Relaxed structures from a DFT study of RuB2 (Pmmn)

They can include metastable forms and reference structures, such as a clean host or a free molecule. Learned potentials proposed many of the starting structures, and made any amorphous part.

A crystal (RuB2), relaxed in rev-vdW-DF2:
{"group": "Pmmn", "origin": 2, "cell": {"a": 2.865, "b": 4.649, "c": 4.048}, "sites": [["B", "4e", 0.25, 0.0548, 0.6371], ["Ru", "2a", 0.25, 0.25, 0.1516]]}
